Relaxed structures from a DFT study of the etch step (*Ge)SiCl3 → *GeCl + SiCl2(g) (SiCl2 leaving; once the site has reacted with 2 Cl2) on Si0.5Ge0.5(100)-(2×1), with one Cl on each dimer atom

They can include metastable forms, forms that only their symmetry keeps from distorting, and reference structures, such as a clean host or a free molecule. Many lattices were held, and may come from another functional. Learned potentials proposed many of the starting structures, and made any amorphous part.

A slab (12 Cl, 28 Ge, 16 H and 28 Si atoms), relaxed in r2SCAN+rVV10 with the first 32 atoms held:
84
Lattice="11.0667 0 0 0 11.0667 0 0 0 25" pbc="T T F"
H 3.596 0.844 6.008
H 9.13 0.837 6.005
H 4.705 1.918 6.013
H 10.255 1.961 6.027
H 0.814 3.578 6.035
H 6.37 3.603 6.013
H 1.926 4.693 6.019
H 7.489 4.716 6.039
H 9.122 6.337 6.039
H 3.593 6.367 6
H 4.722 7.495 6.027
H 10.248 7.492 6.04
H 0.82 9.111 6.042
H 6.348 9.117 6.04
H 1.931 10.231 6.012
H 7.464 10.232 6.009
Ge 2.767 0 6.954
Ge 8.3 0 6.954
Si 0 2.767 6.954
Ge 5.533 2.767 6.954
Ge 2.767 5.533 6.954
Si 8.3 5.533 6.954
Si 0 8.3 6.954
Si 5.533 8.3 6.954
Si 1.383 1.383 8.337
Ge 6.917 1.383 8.337
Si 4.15 4.15 8.337
Ge 9.683 4.15 8.337
Si 1.383 6.917 8.337
Si 6.917 6.917 8.337
Ge 4.15 9.683 8.337
Ge 9.683 9.683 8.337
Si 2.69 2.812 9.665
Si 0.037 5.51 9.704
Ge 5.608 5.498 9.707
Ge 2.743 8.3 9.733
Si 8.255 8.285 9.688
Si 5.533 11.046 9.71
Ge 0.001 0.045 9.794
Ge 8.34 2.764 9.78
Ge 4.055 1.359 10.963
Ge 9.607 6.833 11.018
Si 1.321 4.117 11.137
Si 6.985 4.151 11.138
Ge 4.26 6.962 11.093
Si 1.362 9.653 11.127
Ge 6.919 9.674 11.146
Si 9.744 1.49 11.232
Ge 5.518 2.717 12.318
Ge 2.849 5.501 12.368
Ge 10.958 8.234 12.433
Si 2.71 11.064 12.406
Ge 8.332 0.077 12.536
Si 8.326 5.506 12.55
Si 5.55 8.319 12.623
Si 11.045 2.84 12.72
Ge 4.212 4.111 13.804
Ge 1.572 7 13.756
Si 4.115 9.795 13.816
Si 9.762 9.762 13.828
Si 1.398 1.323 13.896
Ge 6.764 1.359 13.901
Si 6.917 6.822 13.894
Ge 9.603 4.235 14.242
Si 4.928 0.457 15.134
Ge 3.281 2.248 15.06
Si 5.914 5.083 15.142
Ge 8.424 8.279 15.093
Ge 2.3 8.908 15.067
Si 0.497 10.574 15.107
Ge 7.537 3.231 15.191
Cl 1.508 5.331 15.278
Cl 10.269 7.467 16.039
Si 10.311 4.797 16.626
Cl 10.679 2.771 16.833
Cl 7.423 9.149 16.775
Cl 5.175 5.691 16.944
Cl 7.418 2.24 17.136
Cl 2.96 2.806 17.125
Cl 2.692 8.262 17.084
Cl 0.031 10.756 17.089
Cl 4.908 11.032 17.117
Cl 8.441 5.267 17.419
Cl 0.412 5.501 18.183

A slab (12 Cl, 28 Ge, 16 H and 28 Si atoms), relaxed in r2SCAN+rVV10 with the first 32 atoms held:
84
Lattice="11.0667 0 0 0 11.0667 0 0 0 27.5" pbc="T T F"
H 3.596 0.844 6.008
H 9.13 0.837 6.005
H 4.705 1.918 6.013
H 10.255 1.961 6.027
H 0.814 3.578 6.035
H 6.37 3.603 6.013
H 1.926 4.693 6.019
H 7.489 4.716 6.039
H 9.122 6.337 6.039
H 3.593 6.367 6
H 4.722 7.495 6.027
H 10.248 7.492 6.04
H 0.82 9.111 6.042
H 6.348 9.117 6.04
H 1.931 10.231 6.012
H 7.464 10.232 6.009
Ge 2.767 0 6.954
Ge 8.3 0 6.954
Si 0 2.767 6.954
Ge 5.533 2.767 6.954
Ge 2.767 5.533 6.954
Si 8.3 5.533 6.954
Si 0 8.3 6.954
Si 5.533 8.3 6.954
Si 1.383 1.383 8.337
Ge 6.917 1.383 8.337
Si 4.15 4.15 8.337
Ge 9.683 4.15 8.337
Si 1.383 6.917 8.337
Si 6.917 6.917 8.337
Ge 4.15 9.683 8.337
Ge 9.683 9.683 8.337
Si 2.69 2.812 9.664
Si 0.037 5.51 9.703
Ge 5.606 5.499 9.709
Ge 2.743 8.3 9.732
Si 8.257 8.284 9.687
Si 5.533 11.046 9.706
Ge 0 0.046 9.794
Ge 8.338 2.764 9.78
Ge 4.058 1.361 10.959
Ge 9.608 6.835 11.018
Si 1.318 4.116 11.135
Si 6.985 4.154 11.139
Ge 4.256 6.962 11.095
Si 1.363 9.655 11.124
Ge 6.917 9.673 11.142
Si 9.742 1.492 11.231
Ge 5.514 2.72 12.315
Si 2.712 0 12.401
Ge 2.842 5.5 12.367
Ge 10.958 8.238 12.432
Ge 8.326 0.079 12.532
Si 8.33 5.507 12.553
Si 5.548 8.322 12.621
Si 11.042 2.841 12.72
Ge 4.206 4.109 13.802
Ge 1.566 6.997 13.757
Si 4.114 9.797 13.813
Si 9.759 9.766 13.825
Si 1.398 1.323 13.889
Ge 6.76 1.362 13.897
Si 6.915 6.825 13.889
Ge 9.606 4.239 14.252
Si 4.926 0.459 15.133
Ge 3.274 2.247 15.059
Si 5.909 5.087 15.134
Ge 8.42 8.284 15.089
Ge 2.299 8.906 15.063
Si 0.497 10.576 15.102
Ge 7.532 3.237 15.184
Cl 1.507 5.327 15.283
Cl 10.267 7.469 16.03
Si 10.297 4.806 16.644
Cl 7.423 9.145 16.779
Cl 10.659 2.783 16.867
Cl 5.163 5.693 16.934
Cl 7.394 2.262 17.136
Cl 2.945 2.796 17.125
Cl 2.695 8.267 17.081
Cl 0.034 10.767 17.083
Cl 4.911 11.03 17.114
Cl 8.43 5.288 17.428
Cl 0.405 5.527 18.185

A slab (12 Cl, 28 Ge, 16 H and 28 Si atoms), relaxed in r2SCAN+rVV10 with the first 32 atoms held:
84
Lattice="11.0667 0 0 0 11.0667 0 0 0 27.5" pbc="T T F"
H 3.596 0.844 6.008
H 9.13 0.837 6.005
H 4.705 1.918 6.013
H 10.255 1.961 6.027
H 0.814 3.578 6.035
H 6.37 3.603 6.013
H 1.926 4.693 6.019
H 7.489 4.716 6.039
H 9.122 6.337 6.039
H 3.593 6.367 6
H 4.722 7.495 6.027
H 10.248 7.492 6.04
H 0.82 9.111 6.042
H 6.348 9.117 6.04
H 1.931 10.231 6.012
H 7.464 10.232 6.009
Ge 2.767 0 6.954
Ge 8.3 0 6.954
Si 0 2.767 6.954
Ge 5.533 2.767 6.954
Ge 2.767 5.533 6.954
Si 8.3 5.533 6.954
Si 0 8.3 6.954
Si 5.533 8.3 6.954
Si 1.383 1.383 8.337
Ge 6.917 1.383 8.337
Si 4.15 4.15 8.337
Ge 9.683 4.15 8.337
Si 1.383 6.917 8.337
Si 6.917 6.917 8.337
Ge 4.15 9.683 8.337
Ge 9.683 9.683 8.337
Si 2.732 2.789 9.663
Si 0.038 5.521 9.689
Ge 5.578 5.513 9.733
Ge 2.75 8.293 9.738
Si 8.243 8.307 9.689
Si 5.542 11.049 9.721
Ge 0 0.032 9.754
Ge 8.317 2.762 9.78
Ge 4.108 1.371 11.015
Ge 9.626 6.877 10.989
Si 1.34 4.104 11.074
Si 6.981 4.172 11.145
Si 1.404 9.713 11.085
Si 9.68 1.386 11.179
Ge 4.216 6.956 11.171
Ge 6.908 9.685 11.188
Ge 10.975 8.344 12.347
Ge 5.556 2.746 12.396
Ge 2.773 5.474 12.447
Si 2.756 11.054 12.43
Si 0.04 2.684 12.499
Si 8.381 5.511 12.5
Ge 8.293 0.071 12.662
Si 5.552 8.325 12.671
Ge 1.41 7.023 13.701
Si 1.381 1.291 13.874
Ge 4.185 4.121 13.856
Si 6.974 6.807 13.86
Si 9.796 9.723 13.896
Si 4.101 9.776 13.902
Ge 9.634 3.891 14.014
Ge 6.786 1.458 14.081
Cl 0.202 5.554 14.964
Ge 3.184 2.289 15.074
Si 5.889 5.169 15.14
Ge 2.243 8.836 15.121
Si 4.857 0.525 15.208
Ge 8.394 8.273 15.156
Si 0.516 10.576 15.155
Ge 7.596 3.448 15.373
Cl 10.663 2.616 15.79
Cl 6.998 9.474 16.285
Cl 5.182 5.882 16.908
Cl 9.648 7.628 16.886
Cl 2.724 2.972 17.074
Cl 2.613 8.184 17.143
Cl 0.131 10.846 17.142
Cl 4.792 0.213 17.24
Cl 7.566 2.549 17.389
Si 8.815 5.241 17.545
Cl 10.632 4.79 18.425
Cl 7.712 5.869 19.181

A slab (10 Cl, 28 Ge, 16 H and 27 Si atoms), relaxed in r2SCAN+rVV10 with the first 32 atoms held:
81
Lattice="11.0667 0 0 0 11.0667 0 0 0 27.5" pbc="T T F"
H 3.596 0.844 6.008
H 9.13 0.837 6.005
H 4.705 1.918 6.013
H 10.255 1.961 6.027
H 0.814 3.578 6.035
H 6.37 3.603 6.013
H 1.926 4.693 6.019
H 7.489 4.716 6.039
H 9.122 6.337 6.039
H 3.593 6.367 6
H 4.722 7.495 6.027
H 10.248 7.492 6.04
H 0.82 9.111 6.042
H 6.348 9.117 6.04
H 1.931 10.231 6.012
H 7.464 10.232 6.009
Ge 2.767 0 6.954
Ge 8.3 0 6.954
Si 0 2.767 6.954
Ge 5.533 2.767 6.954
Ge 2.767 5.533 6.954
Si 8.3 5.533 6.954
Si 0 8.3 6.954
Si 5.533 8.3 6.954
Si 1.383 1.383 8.337
Ge 6.917 1.383 8.337
Si 4.15 4.15 8.337
Ge 9.683 4.15 8.337
Si 1.383 6.917 8.337
Si 6.917 6.917 8.337
Ge 4.15 9.683 8.337
Ge 9.683 9.683 8.337
Si 2.725 2.815 9.667
Si 0.045 5.527 9.691
Ge 5.537 5.539 9.712
Ge 2.743 8.292 9.75
Si 8.259 8.306 9.692
Si 5.539 11.053 9.719
Ge 8.319 2.752 9.766
Ge 0.03 11.05 9.773
Ge 4.102 1.389 11
Ge 9.687 6.919 11.006
Si 9.699 1.364 11.141
Si 1.377 4.165 11.105
Si 6.914 4.159 11.061
Ge 4.197 6.966 11.196
Si 1.385 9.627 11.173
Ge 6.894 9.666 11.172
Si 8.254 5.578 12.328
Si 0.029 2.719 12.427
Ge 5.526 2.784 12.4
Si 2.768 11.055 12.401
Ge 8.327 0.014 12.6
Ge 2.797 5.522 12.565
Ge 0.017 8.166 12.57
Si 5.536 8.334 12.692
Ge 9.509 4.038 13.631
Si 1.391 1.336 13.765
Si 6.982 6.819 13.866
Si 9.783 9.675 13.875
Si 4.138 9.867 13.926
Ge 6.805 1.4 13.962
Ge 4.225 4.149 13.963
Ge 1.681 6.988 14.19
Cl 10.799 5.189 14.98
Ge 3.157 2.275 15.071
Ge 7.743 3.298 15.14
Si 0.412 10.73 15.085
Si 4.933 0.609 15.202
Si 6.068 5.091 15.174
Ge 8.424 8.23 15.199
Ge 2.263 9.139 15.226
Cl 2.422 5.897 16.046
Cl 6.904 9.365 16.256
Cl 10.853 0.204 16.949
Cl 9.573 7.479 16.869
Cl 2.452 2.662 17.078
Cl 8.501 2.968 17.131
Cl 5.749 5.639 17.112
Cl 5.229 0.625 17.231
Cl 2.789 9.011 17.315

A slab (10 Cl, 28 Ge, 16 H and 27 Si atoms), relaxed in r2SCAN+rVV10 with the first 32 atoms held:
81
Lattice="11.0667 0 0 0 11.0667 0 0 0 27.5" pbc="T T F"
H 3.596 0.844 6.008
H 9.13 0.837 6.005
H 4.705 1.918 6.013
H 10.255 1.961 6.027
H 0.814 3.578 6.035
H 6.37 3.603 6.013
H 1.926 4.693 6.019
H 7.489 4.716 6.039
H 9.122 6.337 6.039
H 3.593 6.367 6
H 4.722 7.495 6.027
H 10.248 7.492 6.04
H 0.82 9.111 6.042
H 6.348 9.117 6.04
H 1.931 10.231 6.012
H 7.464 10.232 6.009
Ge 2.767 0 6.954
Ge 8.3 0 6.954
Si 0 2.767 6.954
Ge 5.533 2.767 6.954
Ge 2.767 5.533 6.954
Si 8.3 5.533 6.954
Si 0 8.3 6.954
Si 5.533 8.3 6.954
Si 1.383 1.383 8.337
Ge 6.917 1.383 8.337
Si 4.15 4.15 8.337
Ge 9.683 4.15 8.337
Si 1.383 6.917 8.337
Si 6.917 6.917 8.337
Ge 4.15 9.683 8.337
Ge 9.683 9.683 8.337
Ge 11.065 0.036 9.727
Si 2.72 2.806 9.662
Si 0.042 5.519 9.693
Ge 2.747 8.289 9.734
Si 8.254 8.294 9.692
Si 5.549 11.046 9.719
Ge 8.316 2.754 9.787
Ge 5.571 5.524 9.758
Ge 4.12 1.4 10.986
Ge 9.673 6.903 11.009
Si 1.416 9.748 11.045
Si 1.319 4.098 11.098
Si 9.653 1.322 11.164
Si 7.018 4.194 11.165
Ge 4.147 6.928 11.206
Ge 6.902 9.652 11.178
Ge 11.033 8.398 12.329
Si 2.785 0.007 12.391
Ge 5.546 2.783 12.381
Si 11.048 2.648 12.453
Ge 2.699 5.466 12.548
Si 8.417 5.571 12.537
Si 5.524 8.306 12.646
Ge 8.31 11.038 12.684
Si 1.388 1.3 13.79
Ge 1.452 7.168 13.765
Ge 9.594 3.873 13.927
Ge 4.19 4.129 13.895
Si 6.942 6.836 13.876
Si 4.162 9.842 13.873
Ge 6.735 1.376 13.991
Si 9.803 9.619 13.965
Ge 3.158 2.283 15.062
Ge 2.337 8.982 15.094
Si 0.51 10.631 15.116
Si 4.859 0.557 15.203
Ge 7.595 3.273 15.205
Si 5.962 5.113 15.151
Cl 11.047 6.648 15.295
Ge 8.354 8.184 15.272
Cl 11.025 3.682 15.612
Cl 7.088 9.731 16.142
Cl 0.024 0.084 17.029
Cl 5.4 5.673 17.027
Cl 2.678 2.887 17.088
Cl 8.727 7.115 17.13
Cl 2.766 8.3 17.097
Cl 4.881 0.332 17.243
Cl 8.062 2.805 17.257

A slab (10 Cl, 28 Ge, 16 H and 27 Si atoms), relaxed in r2SCAN+rVV10 with the first 32 atoms held:
81
Lattice="11.0667 0 0 0 11.0667 0 0 0 27.5" pbc="T T F"
H 3.596 0.844 6.008
H 9.13 0.837 6.006
H 4.704 1.918 6.013
H 10.255 1.961 6.027
H 0.814 3.578 6.035
H 6.37 3.603 6.013
H 1.926 4.693 6.019
H 7.489 4.716 6.039
H 9.122 6.337 6.039
H 3.593 6.368 6
H 4.722 7.494 6.027
H 10.248 7.492 6.04
H 0.82 9.111 6.042
H 6.348 9.117 6.04
H 1.931 10.231 6.012
H 7.464 10.232 6.009
Ge 2.767 0 6.954
Ge 8.3 0 6.954
Si 0 2.767 6.954
Ge 5.533 2.767 6.954
Ge 2.767 5.533 6.954
Si 8.3 5.533 6.954
Si 0 8.3 6.954
Si 5.533 8.3 6.954
Si 1.383 1.383 8.337
Ge 6.917 1.383 8.337
Si 4.15 4.15 8.337
Ge 9.683 4.15 8.337
Si 1.383 6.917 8.337
Si 6.917 6.917 8.337
Ge 4.15 9.683 8.337
Ge 9.683 9.683 8.337
Si 2.724 2.816 9.667
Si 0.045 5.527 9.69
Ge 5.54 5.538 9.715
Ge 2.743 8.291 9.749
Si 8.256 8.308 9.692
Si 5.537 11.054 9.718
Ge 8.318 2.752 9.765
Ge 0.031 11.046 9.772
Ge 4.102 1.391 11
Ge 9.688 6.924 11.002
Si 9.697 1.359 11.132
Si 1.377 4.167 11.105
Si 6.922 4.162 11.069
Ge 4.195 6.963 11.197
Si 1.386 9.626 11.173
Ge 6.889 9.667 11.171
Si 8.265 5.585 12.337
Si 0.027 2.712 12.415
Ge 5.527 2.786 12.401
Si 2.768 11.055 12.402
Ge 8.324 0.017 12.593
Ge 2.796 5.522 12.57
Ge 0.017 8.164 12.57
Si 5.53 8.334 12.69
Ge 9.525 4.036 13.633
Si 1.39 1.34 13.762
Si 6.977 6.823 13.863
Si 9.779 9.681 13.864
Si 4.133 9.864 13.929
Ge 6.807 1.401 13.959
Ge 4.228 4.151 13.966
Ge 1.681 6.987 14.198
Cl 10.914 5.086 14.974
Ge 3.16 2.275 15.068
Ge 7.752 3.299 15.137
Si 0.403 10.738 15.078
Si 4.935 0.606 15.201
Si 6.075 5.09 15.176
Ge 8.421 8.235 15.182
Ge 2.251 9.147 15.229
Cl 2.476 5.926 16.058
Cl 6.932 9.352 16.295
Cl 9.613 7.421 16.792
Cl 10.839 0.208 16.942
Cl 2.461 2.666 17.076
Cl 8.493 2.962 17.133
Cl 5.773 5.633 17.118
Cl 5.236 0.62 17.229
Cl 2.77 9.043 17.322

A slab (10 Cl, 28 Ge, 16 H and 27 Si atoms), relaxed in r2SCAN+rVV10 with the first 32 atoms held:
81
Lattice="11.0667 0 0 0 11.0667 0 0 0 27.5" pbc="T T F"
H 3.596 0.844 6.008
H 9.13 0.837 6.006
H 4.704 1.918 6.013
H 10.255 1.961 6.027
H 0.814 3.578 6.035
H 6.37 3.603 6.013
H 1.926 4.693 6.019
H 7.489 4.716 6.039
H 9.122 6.337 6.039
H 3.593 6.368 6
H 4.722 7.494 6.027
H 10.248 7.492 6.04
H 0.82 9.111 6.042
H 6.348 9.117 6.04
H 1.931 10.231 6.012
H 7.464 10.232 6.009
Ge 2.767 0 6.954
Ge 8.3 0 6.954
Si 0 2.767 6.954
Ge 5.533 2.767 6.954
Ge 2.767 5.533 6.954
Si 8.3 5.533 6.954
Si 0 8.3 6.954
Si 5.533 8.3 6.954
Si 1.383 1.383 8.337
Ge 6.917 1.383 8.337
Si 4.15 4.15 8.337
Ge 9.683 4.15 8.337
Si 1.383 6.917 8.337
Si 6.917 6.917 8.337
Ge 4.15 9.683 8.337
Ge 9.683 9.683 8.337
Si 2.724 2.817 9.668
Si 0.045 5.528 9.69
Ge 5.542 5.535 9.714
Ge 2.743 8.29 9.748
Si 8.256 8.309 9.691
Si 5.536 11.055 9.718
Ge 8.319 2.751 9.764
Ge 0.031 11.044 9.772
Ge 4.102 1.392 11.002
Ge 9.688 6.925 11.001
Si 9.697 1.357 11.13
Si 1.374 4.168 11.106
Si 6.923 4.159 11.07
Ge 4.194 6.961 11.195
Si 1.388 9.624 11.174
Ge 6.887 9.668 11.17
Si 8.265 5.586 12.336
Si 0.022 2.712 12.412
Ge 5.527 2.786 12.404
Si 2.768 11.056 12.402
Ge 8.321 0.019 12.591
Ge 2.794 5.522 12.571
Ge 0.015 8.165 12.571
Si 5.528 8.334 12.688
Ge 9.52 4.035 13.633
Si 1.387 1.341 13.759
Si 6.977 6.827 13.862
Si 9.777 9.683 13.862
Si 4.133 9.864 13.929
Ge 6.806 1.403 13.964
Ge 4.226 4.152 13.968
Ge 1.681 6.989 14.199
Cl 10.934 5.065 14.962
Ge 3.156 2.274 15.069
Ge 7.748 3.303 15.141
Si 0.4 10.739 15.076
Si 4.933 0.606 15.203
Si 6.072 5.096 15.175
Ge 8.423 8.236 15.181
Ge 2.25 9.149 15.229
Cl 2.477 5.929 16.06
Cl 6.947 9.355 16.308
Cl 9.631 7.41 16.773
Cl 10.836 0.216 16.938
Cl 2.459 2.665 17.078
Cl 8.494 2.97 17.136
Cl 5.768 5.649 17.114
Cl 5.229 0.616 17.231
Cl 2.766 9.046 17.322

A slab (10 Cl, 28 Ge, 16 H and 27 Si atoms), relaxed in r2SCAN+rVV10 with the first 32 atoms held:
81
Lattice="11.0667 0 0 0 11.0667 0 0 0 27.5" pbc="T T F"
H 3.596 0.844 6.008
H 9.13 0.837 6.005
H 4.705 1.918 6.013
H 10.255 1.961 6.027
H 0.814 3.578 6.035
H 6.37 3.603 6.013
H 1.926 4.693 6.019
H 7.489 4.716 6.039
H 9.122 6.337 6.039
H 3.593 6.367 6
H 4.722 7.495 6.027
H 10.248 7.492 6.04
H 0.82 9.111 6.042
H 6.348 9.117 6.04
H 1.931 10.231 6.012
H 7.464 10.232 6.009
Ge 2.767 0 6.954
Ge 8.3 0 6.954
Si 0 2.767 6.954
Ge 5.533 2.767 6.954
Ge 2.767 5.533 6.954
Si 8.3 5.533 6.954
Si 0 8.3 6.954
Si 5.533 8.3 6.954
Si 1.383 1.383 8.337
Ge 6.917 1.383 8.337
Si 4.15 4.15 8.337
Ge 9.683 4.15 8.337
Si 1.383 6.917 8.337
Si 6.917 6.917 8.337
Ge 4.15 9.683 8.337
Ge 9.683 9.683 8.337
Ge 11.063 0.038 9.726
Si 2.72 2.806 9.661
Si 0.042 5.519 9.694
Ge 2.748 8.289 9.733
Si 8.253 8.295 9.692
Si 5.55 11.046 9.72
Ge 8.318 2.753 9.787
Ge 5.573 5.523 9.757
Ge 4.119 1.4 10.985
Ge 9.671 6.901 11.009
Si 1.415 9.75 11.041
Si 1.323 4.1 11.098
Si 9.658 1.327 11.165
Si 7.019 4.193 11.166
Ge 4.154 6.931 11.203
Ge 6.903 9.654 11.18
Ge 11.031 8.401 12.322
Si 2.781 0.007 12.39
Ge 5.546 2.782 12.379
Si 11.055 2.652 12.457
Ge 2.707 5.466 12.542
Si 8.417 5.568 12.541
Si 5.527 8.306 12.65
Ge 8.309 11.046 12.681
Ge 1.446 7.16 13.749
Si 1.389 1.3 13.796
Ge 9.594 3.868 13.936
Ge 4.194 4.131 13.895
Si 6.945 6.833 13.88
Si 4.153 9.836 13.869
Ge 6.73 1.374 13.99
Si 9.804 9.625 13.958
Ge 3.164 2.284 15.06
Ge 2.33 8.967 15.089
Si 0.51 10.626 15.117
Si 4.855 0.55 15.201
Ge 7.589 3.268 15.208
Si 5.965 5.111 15.156
Cl 11.026 6.606 15.253
Ge 8.36 8.188 15.267
Cl 11.003 3.637 15.64
Cl 7.083 9.728 16.13
Cl 0.02 0.059 17.034
Cl 5.414 5.674 17.035
Cl 2.695 2.895 17.087
Cl 8.75 7.141 17.132
Cl 2.77 8.267 17.083
Cl 4.874 0.323 17.24
Cl 8.026 2.789 17.265
